Relaxed structures from a DFT study of the fcc Cu(111) / Mo-terminated W5Si3-type Mo5Si3(110) junction

They can include metastable forms and reference structures, such as a clean host or a free molecule. Learned potentials proposed many of the starting structures, and made any amorphous part.

One of the parted halves (Mo36Si20), relaxed in r2SCAN with the first 24 atoms held:
56
Lattice="4.9752 0 0 0 13.3863 0 0 0 35" pbc="T T F"
Mo 4.355 2.834 22.619
Mo 1.868 4.801 22.619
Mo 1.868 9.527 22.619
Mo 4.355 11.494 22.619
Si 4.355 0.471 23.525
Si 1.868 7.164 23.525
Mo 1.868 1.806 23.654
Mo 4.355 5.829 23.654
Mo 4.355 8.499 23.654
Mo 1.868 12.522 23.654
Si 0.624 3.817 24.663
Si 3.111 3.817 24.663
Si 0.624 10.51 24.663
Si 3.111 10.51 24.663
Mo 4.355 1.806 25.672
Mo 1.868 5.829 25.672
Mo 1.868 8.499 25.672
Mo 4.355 12.522 25.672
Si 1.868 0.471 25.801
Si 4.355 7.164 25.801
Mo 1.868 2.834 26.708
Mo 4.355 4.801 26.708
Mo 4.355 9.527 26.708
Mo 1.868 11.494 26.708
Mo 1.868 2.964 15.997
Mo 4.353 4.669 15.995
Mo 4.354 9.65 15.998
Mo 1.866 11.37 15.996
Si 1.868 0.473 16.327
Si 4.354 7.161 16.327
Mo 4.355 1.757 16.848
Mo 1.87 5.877 16.848
Mo 1.868 8.445 16.849
Mo 4.357 12.575 16.848
Si 0.623 3.817 17.9
Si 3.111 3.817 17.901
Si 0.623 10.509 17.898
Si 3.111 10.511 17.898
Mo 1.869 1.709 18.754
Mo 4.354 5.926 18.753
Mo 4.355 8.402 18.752
Mo 1.866 12.619 18.75
Si 4.355 0.472 19.006
Si 1.867 7.163 19.006
Mo 4.354 2.82 19.856
Mo 1.868 4.814 19.855
Mo 1.867 9.513 19.852
Mo 4.355 11.508 19.852
Si 1.868 2.715 21.225
Si 4.354 4.919 21.225
Si 4.357 9.41 21.224
Si 1.866 11.611 21.224
Mo 0.634 0.472 21.255
Mo 3.101 0.469 21.255
Mo 0.613 7.163 21.255
Mo 3.122 7.166 21.255

One of the parted halves (Mo36Si20, net moment 4.7 μB), relaxed in r2SCAN with the first 24 atoms held:
56
Lattice="4.9752 0 0 0 13.3863 0 0 0 35" pbc="T T F"
Mo 4.355 2.834 22.619
Mo 1.868 4.801 22.619
Mo 1.868 9.527 22.619
Mo 4.355 11.494 22.619
Si 4.355 0.471 23.525
Si 1.868 7.164 23.525
Mo 1.868 1.806 23.654
Mo 4.355 5.829 23.654
Mo 4.355 8.499 23.654
Mo 1.868 12.522 23.654
Si 0.624 3.817 24.663
Si 3.111 3.817 24.663
Si 0.624 10.51 24.663
Si 3.111 10.51 24.663
Mo 4.355 1.806 25.672
Mo 1.868 5.829 25.672
Mo 1.868 8.499 25.672
Mo 4.355 12.522 25.672
Si 1.868 0.471 25.801
Si 4.355 7.164 25.801
Mo 1.868 2.834 26.708
Mo 4.355 4.801 26.708
Mo 4.355 9.527 26.708
Mo 1.868 11.494 26.708
Mo 1.868 2.975 15.991
Mo 4.353 4.659 15.991
Mo 4.355 9.647 16
Mo 1.868 11.372 16
Si 1.868 0.479 16.332
Si 4.355 7.155 16.332
Mo 1.868 8.445 16.849
Mo 4.357 12.575 16.849
Mo 4.355 1.755 16.852
Mo 1.869 5.879 16.851
Si 0.623 3.817 17.901
Si 3.111 3.817 17.901
Si 0.624 10.51 17.899
Si 3.112 10.511 17.899
Mo 1.869 1.713 18.759
Mo 4.354 5.922 18.759
Mo 4.356 8.403 18.755
Mo 1.867 12.617 18.756
Si 4.355 0.471 19.005
Si 1.867 7.163 19.005
Mo 4.354 2.821 19.857
Mo 1.868 4.814 19.858
Mo 1.867 9.512 19.854
Mo 4.356 11.508 19.854
Si 1.868 2.716 21.227
Si 4.355 4.919 21.227
Si 4.356 9.41 21.226
Si 1.867 11.611 21.226
Mo 0.633 0.471 21.254
Mo 3.102 0.469 21.254
Mo 0.614 7.163 21.254
Mo 3.121 7.165 21.254
